Relaxed crystal structures

Ca2GdRuO6 (C2/m), relaxed in r2SCAN:
{"group": "C2/m", "cell": {"a": 9.692, "b": 5.734, "c": 5.698, "beta": 123.67}, "sites": [["Ca", "4i", 0.2461, 0, 0.7167], ["Gd", "2a", 0, 0, 0], ["Ru", "2d", 0, 0.5, 0.5], ["O", "4i", 0.2748, 0, 0.154], ["O", "8j", 0.0686, 0.2629, 0.3397]]}
